Relaxed structures from a DFT study of these cases:
- a 2-atom Co cluster on bare β-Mo2N(001)
- a single Co adatom on bare β-Mo2N(001)
- a 3-atom Co cluster on bare β-Mo2N(001)
- a 4-atom Co cluster on bare β-Mo2N(001)
- a 5-atom Co cluster on bare β-Mo2N(001)
- a 6-atom Co cluster on bare β-Mo2N(001)

They can include metastable forms and reference structures, such as a clean host or a free molecule. Learned potentials proposed many of the starting structures, and made any amorphous part.

A slab (Co5Mo64N32, net moment 5.5 μB), relaxed in PBEsol with the first 48 atoms held:
101
Lattice="12.0144 0 0 0 12.0144 0 0 0 24.9" pbc="T T F"
Mo 3.004 0 2
Mo 9.011 0 2
Mo 0 3.004 2
Mo 6.007 3.004 2
Mo 3.004 6.007 2
Mo 9.011 6.007 2
Mo 0 9.011 2
Mo 6.007 9.011 2
N 4.505 1.502 2.11
N 10.513 1.502 2.11
N 1.502 4.505 2.11
N 7.509 4.505 2.11
N 4.505 7.509 2.11
N 10.513 7.509 2.11
N 1.502 10.513 2.11
N 7.509 10.513 2.11
Mo 0 0 2.221
Mo 6.007 0 2.221
Mo 3.004 3.004 2.221
Mo 9.011 3.004 2.221
Mo 0 6.007 2.221
Mo 6.007 6.007 2.221
Mo 3.004 9.011 2.221
Mo 9.011 9.011 2.221
Mo 1.502 1.502 3.975
Mo 7.509 1.502 3.975
Mo 4.505 4.505 3.975
Mo 10.513 4.505 3.975
Mo 1.502 7.509 3.975
Mo 7.509 7.509 3.975
Mo 4.505 10.513 3.975
Mo 10.513 10.513 3.975
N 3.004 0 4.085
N 9.011 0 4.085
N 0 3.004 4.085
N 6.007 3.004 4.085
N 3.004 6.007 4.085
N 9.011 6.007 4.085
N 0 9.011 4.085
N 6.007 9.011 4.085
Mo 4.505 1.502 4.196
Mo 10.513 1.502 4.196
Mo 1.502 4.505 4.196
Mo 7.509 4.505 4.196
Mo 4.505 7.509 4.196
Mo 10.513 7.509 4.196
Mo 1.502 10.513 4.196
Mo 7.509 10.513 4.196
Mo 5.952 0.07 5.987
N 1.489 1.501 6.048
N 10.528 4.5 6.048
N 1.508 7.496 6.048
N 4.482 10.503 6.039
N 7.505 1.51 6.08
Mo 2.994 3.029 6.135
Mo 9.036 3.021 6.128
N 4.502 4.514 6.051
Mo 0.037 5.975 6.119
N 7.514 7.514 6.076
N 10.511 10.487 6.069
Mo 0.041 3.02 6.245
Mo 2.985 5.989 6.25
Mo 6.011 6.015 6.16
Mo 9.036 6.001 6.247
Mo 5.933 8.931 6.231
Mo 3.007 9.001 6.16
Mo 9.022 8.997 6.213
Mo 2.952 11.981 6.219
Mo 12.003 12 6.156
Mo 9.064 0.014 6.27
Mo 5.994 3.023 6.277
Mo 0.015 8.978 6.255
Mo 1.514 4.488 7.941
Mo 10.598 7.417 7.938
Mo 1.492 10.502 7.943
Mo 7.305 10.562 7.911
Mo 1.544 1.487 8.015
Mo 4.411 1.46 7.989
Mo 10.577 1.469 8.025
Mo 4.527 4.472 8.048
Mo 10.57 4.538 8.016
Mo 7.516 4.564 8.021
Mo 1.505 7.482 8.017
Mo 4.531 7.499 8.025
Mo 4.404 10.386 8.042
N 5.795 11.96 8.045
Mo 7.758 1.722 8.105
Mo 7.506 7.487 8.082
Mo 10.598 10.52 8.079
N 0.086 0.004 8.311
N 2.952 3.036 8.295
N 9.157 3.125 8.297
N 0.076 5.967 8.343
N 5.992 5.99 8.287
N 2.914 8.949 8.326
N 9.257 8.805 8.364
Co 5.989 2.758 9.17
Co 8.915 11.952 9.154
Co 6.081 9.077 9.385
Co 6.574 0.294 9.655
Co 8.407 9.693 9.675

A slab (Co5Mo64N32, net moment 0.9 μB), relaxed in PBEsol with the first 48 atoms held:
101
Lattice="12.0144 0 0 0 12.0144 0 0 0 24.9" pbc="T T F"
Mo 3.004 0 2
Mo 9.011 0 2
Mo 0 3.004 2
Mo 6.007 3.004 2
Mo 3.004 6.007 2
Mo 9.011 6.007 2
Mo 0 9.011 2
Mo 6.007 9.011 2
N 4.505 1.502 2.11
N 10.513 1.502 2.11
N 1.502 4.505 2.11
N 7.509 4.505 2.11
N 4.505 7.509 2.11
N 10.513 7.509 2.11
N 1.502 10.513 2.11
N 7.509 10.513 2.11
Mo 0 0 2.221
Mo 6.007 0 2.221
Mo 3.004 3.004 2.221
Mo 9.011 3.004 2.221
Mo 0 6.007 2.221
Mo 6.007 6.007 2.221
Mo 3.004 9.011 2.221
Mo 9.011 9.011 2.221
Mo 1.502 1.502 3.975
Mo 7.509 1.502 3.975
Mo 4.505 4.505 3.975
Mo 10.513 4.505 3.975
Mo 1.502 7.509 3.975
Mo 7.509 7.509 3.975
Mo 4.505 10.513 3.975
Mo 10.513 10.513 3.975
N 3.004 0 4.085
N 9.011 0 4.085
N 0 3.004 4.085
N 6.007 3.004 4.085
N 3.004 6.007 4.085
N 9.011 6.007 4.085
N 0 9.011 4.085
N 6.007 9.011 4.085
Mo 4.505 1.502 4.196
Mo 10.513 1.502 4.196
Mo 1.502 4.505 4.196
Mo 7.509 4.505 4.196
Mo 4.505 7.509 4.196
Mo 10.513 7.509 4.196
Mo 1.502 10.513 4.196
Mo 7.509 10.513 4.196
Mo 9.013 3.005 5.97
N 4.492 4.514 6.05
N 1.503 7.511 6.045
N 4.504 10.511 6.043
N 10.521 10.5 6.049
N 1.511 1.489 6.051
N 7.497 1.49 6.051
Mo 3.005 2.997 6.145
N 10.511 4.504 6.077
Mo 0.009 6.017 6.134
Mo 5.97 6.046 6.116
N 7.497 7.517 6.05
Mo 3.006 9.012 6.13
Mo 9.004 9.012 6.143
Mo 0.039 11.978 6.117
Mo 6.016 0.008 6.167
Mo 0.051 3.029 6.246
Mo 5.944 2.968 6.228
Mo 3.014 6.038 6.245
Mo 9.036 6.058 6.248
Mo 0.031 9.021 6.245
Mo 5.974 9.002 6.248
Mo 2.996 11.982 6.248
Mo 8.976 11.952 6.229
N 8.919 2.909 7.938
Mo 4.491 7.511 7.941
Mo 1.505 10.497 7.941
Mo 1.475 1.524 8.046
Mo 4.502 1.516 8.023
Mo 1.53 4.473 8.017
Mo 4.536 4.47 8.04
Mo 1.53 7.537 8.013
Mo 7.53 7.484 8.044
Mo 10.483 7.538 8.015
Mo 4.482 10.489 8.012
Mo 7.525 10.511 8.022
Mo 10.482 10.54 8.039
Mo 7.403 1.399 8.09
Mo 10.517 1.429 8.076
Mo 7.435 4.51 8.076
Mo 10.702 4.688 8.108
N 5.933 6.074 8.246
N 0.068 11.939 8.247
N 3.007 2.995 8.271
N 0.104 6.111 8.298
N 3.007 9.013 8.322
N 9.003 9.014 8.269
N 5.914 11.92 8.314
Co 11.782 2.988 9.293
Co 9.001 5.78 9.283
Co 9.012 0.195 9.367
Co 6.205 3.008 9.371
Co 9.277 3.281 9.645

A slab (Co5Mo64N32, net moment 6.5 μB), relaxed in PBEsol with the first 48 atoms held:
101
Lattice="12.0144 0 0 0 12.0144 0 0 0 24.9" pbc="T T F"
Mo 3.004 0 2
Mo 9.011 0 2
Mo 0 3.004 2
Mo 6.007 3.004 2
Mo 3.004 6.007 2
Mo 9.011 6.007 2
Mo 0 9.011 2
Mo 6.007 9.011 2
N 4.505 1.502 2.11
N 10.513 1.502 2.11
N 1.502 4.505 2.11
N 7.509 4.505 2.11
N 4.505 7.509 2.11
N 10.513 7.509 2.11
N 1.502 10.513 2.11
N 7.509 10.513 2.11
Mo 0 0 2.221
Mo 6.007 0 2.221
Mo 3.004 3.004 2.221
Mo 9.011 3.004 2.221
Mo 0 6.007 2.221
Mo 6.007 6.007 2.221
Mo 3.004 9.011 2.221
Mo 9.011 9.011 2.221
Mo 1.502 1.502 3.975
Mo 7.509 1.502 3.975
Mo 4.505 4.505 3.975
Mo 10.513 4.505 3.975
Mo 1.502 7.509 3.975
Mo 7.509 7.509 3.975
Mo 4.505 10.513 3.975
Mo 10.513 10.513 3.975
N 3.004 0 4.085
N 9.011 0 4.085
N 0 3.004 4.085
N 6.007 3.004 4.085
N 3.004 6.007 4.085
N 9.011 6.007 4.085
N 0 9.011 4.085
N 6.007 9.011 4.085
Mo 4.505 1.502 4.196
Mo 10.513 1.502 4.196
Mo 1.502 4.505 4.196
Mo 7.509 4.505 4.196
Mo 4.505 7.509 4.196
Mo 10.513 7.509 4.196
Mo 1.502 10.513 4.196
Mo 7.509 10.513 4.196
Mo 6.057 11.965 5.973
N 1.503 1.511 6.081
N 7.52 1.501 6.063
N 4.497 4.505 6.081
N 10.498 4.517 6.055
Mo 11.962 6.06 6.137
N 1.49 7.523 6.055
N 7.511 7.501 6.051
Mo 9.021 9.001 6.138
N 4.507 10.502 6.063
N 10.521 10.511 6.051
Mo 0.015 0.007 6.169
Mo 2.974 3.034 6.152
Mo 9 3.009 6.171
Mo 6.071 3.062 6.239
Mo 6 5.993 6.169
Mo 2.998 9.022 6.171
Mo 2.946 11.951 6.239
Mo 9.039 0 6.256
Mo 11.986 3.009 6.259
Mo 2.998 6.036 6.259
Mo 9.009 6.025 6.26
Mo 6.007 8.983 6.255
Mo 11.996 9.012 6.26
Mo 4.61 1.397 7.912
Mo 1.371 4.636 7.916
Mo 10.489 7.533 7.949
Mo 7.544 10.478 7.919
Mo 10.533 1.512 7.952
Mo 7.427 4.441 8.033
Mo 10.497 4.518 8.024
Mo 1.489 7.525 8.024
Mo 4.495 7.489 7.952
Mo 7.502 7.518 8.022
Mo 10.504 10.52 8.022
Mo 1.566 10.595 8.034
N 6.116 11.906 8.018
Mo 1.517 1.438 8.094
Mo 7.571 1.576 8.077
Mo 4.57 4.49 8.094
Mo 4.432 10.45 8.077
N 2.727 3.281 8.217
N 9.064 3.029 8.332
N 6.016 6.049 8.321
N 11.918 6.103 8.349
N 2.978 8.958 8.332
N 9.029 8.993 8.321
N 11.972 12.006 8.321
Co 3.291 0.194 9.571
Co 5.812 2.716 9.57
Co 3.463 2.543 9.68
Co 5.734 0.272 9.793
Co 4.58 1.427 11.207

A slab (Co5Mo64N32, net moment 6.7 μB), relaxed in PBEsol with the first 48 atoms held:
101
Lattice="12.0144 0 0 0 12.0144 0 0 0 24.9" pbc="T T F"
Mo 3.004 0 2
Mo 9.011 0 2
Mo 0 3.004 2
Mo 6.007 3.004 2
Mo 3.004 6.007 2
Mo 9.011 6.007 2
Mo 0 9.011 2
Mo 6.007 9.011 2
N 4.505 1.502 2.11
N 10.513 1.502 2.11
N 1.502 4.505 2.11
N 7.509 4.505 2.11
N 4.505 7.509 2.11
N 10.513 7.509 2.11
N 1.502 10.513 2.11
N 7.509 10.513 2.11
Mo 0 0 2.221
Mo 6.007 0 2.221
Mo 3.004 3.004 2.221
Mo 9.011 3.004 2.221
Mo 0 6.007 2.221
Mo 6.007 6.007 2.221
Mo 3.004 9.011 2.221
Mo 9.011 9.011 2.221
Mo 1.502 1.502 3.975
Mo 7.509 1.502 3.975
Mo 4.505 4.505 3.975
Mo 10.513 4.505 3.975
Mo 1.502 7.509 3.975
Mo 7.509 7.509 3.975
Mo 4.505 10.513 3.975
Mo 10.513 10.513 3.975
N 3.004 0 4.085
N 9.011 0 4.085
N 0 3.004 4.085
N 6.007 3.004 4.085
N 3.004 6.007 4.085
N 9.011 6.007 4.085
N 0 9.011 4.085
N 6.007 9.011 4.085
Mo 4.505 1.502 4.196
Mo 10.513 1.502 4.196
Mo 1.502 4.505 4.196
Mo 7.509 4.505 4.196
Mo 4.505 7.509 4.196
Mo 10.513 7.509 4.196
Mo 1.502 10.513 4.196
Mo 7.509 10.513 4.196
Mo 9.041 2.973 6.012
Mo 5.979 6.036 6.021
N 1.509 1.495 6.056
N 7.509 1.494 6.067
N 4.498 4.505 6.067
N 10.52 4.506 6.067
N 1.495 7.516 6.057
N 7.509 7.516 6.067
Mo 2.981 9.034 6.145
N 4.498 10.52 6.057
N 10.519 10.506 6.056
Mo 0.021 11.994 6.144
Mo 6.005 0.009 6.173
Mo 5.938 2.934 6.231
Mo 3.013 3.002 6.173
Mo 12.005 6.009 6.173
Mo 9.08 6.077 6.231
Mo 9.012 9.001 6.173
Mo 0.014 3 6.261
Mo 2.99 6.012 6.262
Mo 0.015 9.026 6.267
Mo 6.003 9.025 6.261
Mo 2.988 12 6.267
Mo 9.014 12.001 6.261
Mo 10.55 1.465 7.923
Mo 1.503 4.506 7.949
Mo 7.513 4.502 7.93
Mo 4.464 7.551 7.922
Mo 7.508 10.512 7.949
Mo 1.489 1.502 8.026
Mo 4.567 1.564 8.028
N 9.122 2.892 8.048
Mo 10.45 7.448 8.028
Mo 1.513 7.511 8.026
Mo 1.501 10.514 7.953
Mo 4.504 10.501 8.026
Mo 10.513 10.525 8.026
Mo 7.421 1.481 8.082
Mo 4.489 4.418 8.082
Mo 10.533 4.593 8.082
N 5.887 6.128 8.059
Mo 7.597 7.525 8.082
N 2.952 2.983 8.331
N 0.052 6.028 8.331
N 2.964 9.05 8.328
N 9.031 9.062 8.33
N 0.035 11.979 8.327
N 5.986 11.962 8.331
Co 6.264 3.256 9.587
Co 8.758 5.75 9.588
Co 8.675 3.34 9.772
Co 6.353 5.66 9.771
Co 7.514 4.5 11.211

A slab (Co5Mo64N32, net moment 4.1 μB), relaxed in PBEsol with the first 48 atoms held:
101
Lattice="12.0144 0 0 0 12.0144 0 0 0 24.9" pbc="T T F"
Mo 3.004 0 2
Mo 9.011 0 2
Mo 0 3.004 2
Mo 6.007 3.004 2
Mo 3.004 6.007 2
Mo 9.011 6.007 2
Mo 0 9.011 2
Mo 6.007 9.011 2
N 4.505 1.502 2.11
N 10.513 1.502 2.11
N 1.502 4.505 2.11
N 7.509 4.505 2.11
N 4.505 7.509 2.11
N 10.513 7.509 2.11
N 1.502 10.513 2.11
N 7.509 10.513 2.11
Mo 0 0 2.221
Mo 6.007 0 2.221
Mo 3.004 3.004 2.221
Mo 9.011 3.004 2.221
Mo 0 6.007 2.221
Mo 6.007 6.007 2.221
Mo 3.004 9.011 2.221
Mo 9.011 9.011 2.221
Mo 1.502 1.502 3.975
Mo 7.509 1.502 3.975
Mo 4.505 4.505 3.975
Mo 10.513 4.505 3.975
Mo 1.502 7.509 3.975
Mo 7.509 7.509 3.975
Mo 4.505 10.513 3.975
Mo 10.513 10.513 3.975
N 3.004 0 4.085
N 9.011 0 4.085
N 0 3.004 4.085
N 6.007 3.004 4.085
N 3.004 6.007 4.085
N 9.011 6.007 4.085
N 0 9.011 4.085
N 6.007 9.011 4.085
Mo 4.505 1.502 4.196
Mo 10.513 1.502 4.196
Mo 1.502 4.505 4.196
Mo 7.509 4.505 4.196
Mo 4.505 7.509 4.196
Mo 10.513 7.509 4.196
Mo 1.502 10.513 4.196
Mo 7.509 10.513 4.196
N 1.491 1.504 6.035
N 7.501 1.528 6.027
N 10.546 4.5 6.04
N 1.512 7.491 6.045
Mo 5.925 0.076 6.111
Mo 2.977 3.023 6.099
Mo 9.045 3.022 6.096
N 4.498 4.513 6.052
Mo 0.059 5.958 6.129
N 7.513 7.513 6.112
N 4.471 10.528 6.086
N 10.505 10.496 6.094
Mo 9.104 0.099 6.213
Mo 5.997 3.006 6.239
Mo 6.007 6.02 6.188
Mo 9.054 5.993 6.232
Mo 5.898 8.935 6.233
Mo 2.995 9.008 6.153
Mo 9.039 8.956 6.227
Mo 2.936 11.985 6.248
Mo 12.011 11.992 6.163
Mo 0.027 3.01 6.252
Mo 2.99 5.963 6.26
Mo 0.031 9.017 6.259
Mo 7.367 10.756 7.638
Mo 1.525 4.471 7.943
Mo 10.645 7.408 7.94
Mo 10.469 1.444 8.012
Mo 1.482 1.488 8.004
Mo 4.421 1.488 8.048
Mo 4.562 4.421 8.028
Mo 7.522 4.483 7.958
Mo 10.553 4.54 8.014
Mo 1.505 7.508 8.017
Mo 4.509 7.484 8.02
Mo 1.444 10.478 7.963
Mo 7.612 1.678 8.068
Mo 7.608 7.27 8.127
Mo 10.44 10.58 8.103
Mo 4.381 10.604 8.163
N 2.981 2.997 8.278
N 9.109 3.083 8.253
N 0.108 5.939 8.342
N 5.989 5.907 8.329
N 2.958 9.014 8.287
N 0.021 12.009 8.316
N 9.278 8.719 8.363
Co 6.145 8.984 8.796
N 4.902 0.11 9.405
Co 8.589 11.93 9.39
Co 8.282 9.605 9.592
Co 6.185 1.375 9.777
Co 6.384 11.064 9.768

A slab (Co5Mo64N32, net moment 9.5 μB), relaxed in r2SCAN+rVV10 with the first 48 atoms held:
101
Lattice="12.0144 0 0 0 12.0144 0 0 0 24.9" pbc="T T F"
Mo 3.004 0 2
Mo 9.011 0 2
Mo 0 3.004 2
Mo 6.007 3.004 2
Mo 3.004 6.007 2
Mo 9.011 6.007 2
Mo 0 9.011 2
Mo 6.007 9.011 2
N 4.505 1.502 2.11
N 10.513 1.502 2.11
N 1.502 4.505 2.11
N 7.509 4.505 2.11
N 4.505 7.509 2.11
N 10.513 7.509 2.11
N 1.502 10.513 2.11
N 7.509 10.513 2.11
Mo 0 0 2.221
Mo 6.007 0 2.221
Mo 3.004 3.004 2.221
Mo 9.011 3.004 2.221
Mo 0 6.007 2.221
Mo 6.007 6.007 2.221
Mo 3.004 9.011 2.221
Mo 9.011 9.011 2.221
Mo 1.502 1.502 3.975
Mo 7.509 1.502 3.975
Mo 4.505 4.505 3.975
Mo 10.513 4.505 3.975
Mo 1.502 7.509 3.975
Mo 7.509 7.509 3.975
Mo 4.505 10.513 3.975
Mo 10.513 10.513 3.975
N 3.004 0 4.085
N 9.011 0 4.085
N 0 3.004 4.085
N 6.007 3.004 4.085
N 3.004 6.007 4.085
N 9.011 6.007 4.085
N 0 9.011 4.085
N 6.007 9.011 4.085
Mo 4.505 1.502 4.196
Mo 10.513 1.502 4.196
Mo 1.502 4.505 4.196
Mo 7.509 4.505 4.196
Mo 4.505 7.509 4.196
Mo 10.513 7.509 4.196
Mo 1.502 10.513 4.196
Mo 7.509 10.513 4.196
Mo 5.966 0.034 5.898
N 1.489 1.493 6.061
N 7.495 1.495 6.084
Mo 3.002 3.021 6.146
N 4.505 4.508 6.073
N 10.524 4.491 6.065
Mo 0.037 5.973 6.142
N 1.516 7.509 6.065
N 7.512 7.514 6.093
N 4.505 10.508 6.069
N 10.498 10.495 6.1
Mo 9.016 3.001 6.154
Mo 6.009 6.02 6.168
Mo 3.027 9.02 6.195
Mo 9.018 9.001 6.208
Mo 11.996 11.988 6.182
Mo 9.05 0.029 6.297
Mo 0.038 3.012 6.282
Mo 6.022 3.035 6.288
Mo 2.987 5.991 6.28
Mo 9.036 6.004 6.279
Mo 0.016 8.99 6.286
Mo 5.963 8.963 6.295
Mo 2.956 11.991 6.262
N 5.9 11.999 7.936
Mo 1.536 1.481 8.042
Mo 4.51 1.498 8
Mo 10.528 1.454 8.038
Mo 1.511 4.49 7.963
Mo 7.499 4.524 8.031
Mo 10.534 4.513 8.045
Mo 10.611 7.401 7.953
Mo 1.51 7.481 8.046
Mo 1.484 10.502 7.974
Mo 7.381 10.611 8
Mo 7.65 1.655 8.109
Mo 4.519 4.464 8.082
Mo 4.537 7.512 8.056
Mo 7.49 7.51 8.112
Mo 4.383 10.461 8.092
Mo 10.525 10.542 8.119
N 2.945 3.02 8.315
N 9.11 3.075 8.332
N 5.996 5.988 8.303
N 0.065 0.001 8.35
N 0.073 5.942 8.39
N 9.267 8.774 8.355
N 2.916 8.963 8.386
Co 5.96 2.835 9.535
Co 6.03 9.106 9.526
Co 8.901 11.98 9.51
Co 6.388 0.291 9.824
Co 8.439 9.577 9.816

A slab (Co5Mo64N32, net moment 7.9 μB), relaxed in RPBE with the first 48 atoms held:
101
Lattice="12.0144 0 0 0 12.0144 0 0 0 24.9" pbc="T T F"
Mo 3.004 0 2
Mo 9.011 0 2
Mo 0 3.004 2
Mo 6.007 3.004 2
Mo 3.004 6.007 2
Mo 9.011 6.007 2
Mo 0 9.011 2
Mo 6.007 9.011 2
N 4.505 1.502 2.11
N 10.513 1.502 2.11
N 1.502 4.505 2.11
N 7.509 4.505 2.11
N 4.505 7.509 2.11
N 10.513 7.509 2.11
N 1.502 10.513 2.11
N 7.509 10.513 2.11
Mo 0 0 2.221
Mo 6.007 0 2.221
Mo 3.004 3.004 2.221
Mo 9.011 3.004 2.221
Mo 0 6.007 2.221
Mo 6.007 6.007 2.221
Mo 3.004 9.011 2.221
Mo 9.011 9.011 2.221
Mo 1.502 1.502 3.975
Mo 7.509 1.502 3.975
Mo 4.505 4.505 3.975
Mo 10.513 4.505 3.975
Mo 1.502 7.509 3.975
Mo 7.509 7.509 3.975
Mo 4.505 10.513 3.975
Mo 10.513 10.513 3.975
N 3.004 0 4.085
N 9.011 0 4.085
N 0 3.004 4.085
N 6.007 3.004 4.085
N 3.004 6.007 4.085
N 9.011 6.007 4.085
N 0 9.011 4.085
N 6.007 9.011 4.085
Mo 4.505 1.502 4.196
Mo 10.513 1.502 4.196
Mo 1.502 4.505 4.196
Mo 7.509 4.505 4.196
Mo 4.505 7.509 4.196
Mo 10.513 7.509 4.196
Mo 1.502 10.513 4.196
Mo 7.509 10.513 4.196
Mo 5.976 0.026 6.014
N 1.493 1.502 6.113
N 7.514 1.495 6.128
N 4.507 4.508 6.137
N 10.52 4.502 6.114
N 1.513 7.507 6.118
N 7.513 7.51 6.143
N 4.496 10.507 6.108
N 10.512 10.493 6.134
Mo 2.997 3.024 6.227
Mo 9.014 3.002 6.236
Mo 0.022 5.992 6.218
Mo 9.075 0.043 6.332
Mo 0.035 3.025 6.333
Mo 6.015 3.024 6.312
Mo 2.988 5.989 6.345
Mo 6.017 6.008 6.267
Mo 9.036 6.018 6.338
Mo 3.017 9.015 6.261
Mo 5.953 8.951 6.302
Mo 9.027 8.996 6.274
Mo 2.957 11.987 6.312
Mo 12.006 11.991 6.251
Mo 0.014 8.993 6.351
Mo 7.443 10.508 8.025
Mo 1.543 1.485 8.117
Mo 4.527 1.525 8.111
Mo 10.509 1.463 8.141
Mo 1.506 4.504 8.064
Mo 7.473 4.494 8.13
Mo 10.525 4.532 8.117
Mo 1.501 7.49 8.124
Mo 4.546 7.529 8.146
Mo 10.55 7.459 8.072
Mo 1.506 10.513 8.069
N 5.95 12.001 8.091
Mo 7.581 1.667 8.21
Mo 4.543 4.434 8.167
Mo 7.455 7.538 8.187
Mo 4.454 10.434 8.157
Mo 10.525 10.562 8.185
N 2.95 3.025 8.444
N 9.098 3.081 8.444
N 0.067 0.008 8.456
N 0.035 5.984 8.49
N 5.991 5.987 8.452
N 9.154 8.881 8.534
N 2.938 8.976 8.486
Co 8.887 12.002 9.56
Co 6.099 9.219 9.727
Co 5.988 2.622 9.773
Co 6.505 12.005 9.954
Co 8.38 9.772 10.075

A slab (Co5Mo64N32, net moment 8.1 μB), relaxed in r2SCAN+rVV10 with the first 48 atoms held:
101
Lattice="12.0144 0 0 0 12.0144 0 0 0 24.9" pbc="T T F"
Mo 3.004 0 2
Mo 9.011 0 2
Mo 0 3.004 2
Mo 6.007 3.004 2
Mo 3.004 6.007 2
Mo 9.011 6.007 2
Mo 0 9.011 2
Mo 6.007 9.011 2
N 4.505 1.502 2.11
N 10.513 1.502 2.11
N 1.502 4.505 2.11
N 7.509 4.505 2.11
N 4.505 7.509 2.11
N 10.513 7.509 2.11
N 1.502 10.513 2.11
N 7.509 10.513 2.11
Mo 0 0 2.221
Mo 6.007 0 2.221
Mo 3.004 3.004 2.221
Mo 9.011 3.004 2.221
Mo 0 6.007 2.221
Mo 6.007 6.007 2.221
Mo 3.004 9.011 2.221
Mo 9.011 9.011 2.221
Mo 1.502 1.502 3.975
Mo 7.509 1.502 3.975
Mo 4.505 4.505 3.975
Mo 10.513 4.505 3.975
Mo 1.502 7.509 3.975
Mo 7.509 7.509 3.975
Mo 4.505 10.513 3.975
Mo 10.513 10.513 3.975
N 3.004 0 4.085
N 9.011 0 4.085
N 0 3.004 4.085
N 6.007 3.004 4.085
N 3.004 6.007 4.085
N 9.011 6.007 4.085
N 0 9.011 4.085
N 6.007 9.011 4.085
Mo 4.505 1.502 4.196
Mo 10.513 1.502 4.196
Mo 1.502 4.505 4.196
Mo 7.509 4.505 4.196
Mo 4.505 7.509 4.196
Mo 10.513 7.509 4.196
Mo 1.502 10.513 4.196
Mo 7.509 10.513 4.196
Mo 2.987 3.022 5.981
Mo 6.025 11.998 5.98
N 1.497 1.503 6.086
N 7.511 1.498 6.087
N 4.502 4.508 6.088
N 10.503 4.507 6.073
N 1.499 7.516 6.072
N 7.511 7.498 6.072
N 4.507 10.508 6.086
N 10.521 10.508 6.071
Mo 0.011 0.008 6.195
Mo 9.001 2.995 6.196
Mo 5.999 5.997 6.195
Mo 12 6.022 6.158
Mo 3.012 9.021 6.195
Mo 9.026 8.996 6.157
Mo 12.005 3.006 6.292
Mo 6.071 3.068 6.267
Mo 2.999 6.013 6.293
Mo 9.035 6.03 6.303
Mo 6.012 9.002 6.291
Mo 11.988 8.983 6.302
Mo 2.937 11.948 6.269
Mo 9.016 12.007 6.292
Mo 4.505 1.504 7.97
Mo 10.513 1.503 7.974
N 2.933 3.074 8.01
Mo 1.49 4.516 7.966
Mo 7.477 4.472 8.042
Mo 4.505 7.51 7.973
Mo 10.512 7.508 7.981
Mo 1.538 10.548 8.045
Mo 7.521 10.498 7.968
N 6.079 11.943 8.008
Mo 1.465 1.387 8.116
Mo 7.545 1.615 8.115
Mo 4.621 4.539 8.116
Mo 10.542 4.505 8.057
Mo 1.5 7.479 8.056
Mo 7.509 7.537 8.056
Mo 4.393 10.475 8.115
Mo 10.485 10.511 8.056
N 9.076 3.039 8.384
N 11.987 6.033 8.364
N 6.042 6.073 8.383
N 2.967 8.944 8.383
N 9.038 8.982 8.362
N 11.947 11.978 8.382
Co 3.236 0.228 9.676
Co 5.772 2.764 9.682
Co 5.777 0.222 9.843
Co 3.232 2.766 9.844
Co 4.5 1.49 11.207

A slab (Co5Mo64N32, net moment 7.5 μB), relaxed in RPBE with the first 48 atoms held:
101
Lattice="12.0144 0 0 0 12.0144 0 0 0 24.9" pbc="T T F"
Mo 3.004 0 2
Mo 9.011 0 2
Mo 0 3.004 2
Mo 6.007 3.004 2
Mo 3.004 6.007 2
Mo 9.011 6.007 2
Mo 0 9.011 2
Mo 6.007 9.011 2
N 4.505 1.502 2.11
N 10.513 1.502 2.11
N 1.502 4.505 2.11
N 7.509 4.505 2.11
N 4.505 7.509 2.11
N 10.513 7.509 2.11
N 1.502 10.513 2.11
N 7.509 10.513 2.11
Mo 0 0 2.221
Mo 6.007 0 2.221
Mo 3.004 3.004 2.221
Mo 9.011 3.004 2.221
Mo 0 6.007 2.221
Mo 6.007 6.007 2.221
Mo 3.004 9.011 2.221
Mo 9.011 9.011 2.221
Mo 1.502 1.502 3.975
Mo 7.509 1.502 3.975
Mo 4.505 4.505 3.975
Mo 10.513 4.505 3.975
Mo 1.502 7.509 3.975
Mo 7.509 7.509 3.975
Mo 4.505 10.513 3.975
Mo 10.513 10.513 3.975
N 3.004 0 4.085
N 9.011 0 4.085
N 0 3.004 4.085
N 6.007 3.004 4.085
N 3.004 6.007 4.085
N 9.011 6.007 4.085
N 0 9.011 4.085
N 6.007 9.011 4.085
Mo 4.505 1.502 4.196
Mo 10.513 1.502 4.196
Mo 1.502 4.505 4.196
Mo 7.509 4.505 4.196
Mo 4.505 7.509 4.196
Mo 10.513 7.509 4.196
Mo 1.502 10.513 4.196
Mo 7.509 10.513 4.196
N 1.497 1.503 6.13
N 7.514 1.501 6.13
Mo 2.985 3.022 6.132
N 4.504 4.51 6.13
N 10.505 4.509 6.123
N 1.498 7.517 6.124
N 7.511 7.501 6.123
N 4.506 10.508 6.13
N 10.52 10.51 6.123
Mo 6.027 11.994 6.126
Mo 11.997 6.025 6.234
Mo 9.026 8.996 6.234
Mo 0.01 0.006 6.261
Mo 9 2.999 6.261
Mo 12.001 3.009 6.347
Mo 6.061 3.058 6.312
Mo 2.998 6.021 6.346
Mo 6.001 5.997 6.261
Mo 9.025 6.023 6.347
Mo 3.008 9.021 6.261
Mo 6.012 8.997 6.347
Mo 11.999 8.997 6.347
Mo 2.949 11.96 6.312
Mo 9.024 12.01 6.347
Mo 4.506 1.501 8.102
Mo 10.513 1.504 8.069
Mo 7.452 4.45 8.14
Mo 1.46 4.547 8.05
Mo 10.526 4.512 8.131
Mo 1.495 7.496 8.131
Mo 4.504 7.509 8.069
Mo 7.514 7.522 8.131
Mo 10.511 7.511 8.069
Mo 7.547 10.475 8.05
Mo 10.499 10.508 8.131
Mo 1.558 10.57 8.14
Mo 1.491 1.408 8.187
Mo 7.524 1.594 8.186
N 2.894 3.113 8.22
Mo 4.599 4.517 8.187
Mo 4.412 10.498 8.186
N 6.109 11.912 8.213
N 9.066 3.03 8.478
N 11.975 6.046 8.489
N 6.031 6.064 8.477
N 2.977 8.955 8.478
N 9.046 8.976 8.487
N 11.958 11.991 8.477
Co 3.236 0.23 9.835
Co 5.777 2.771 9.835
Co 5.687 0.321 10.005
Co 3.332 2.676 10.006
Co 4.51 1.497 11.502
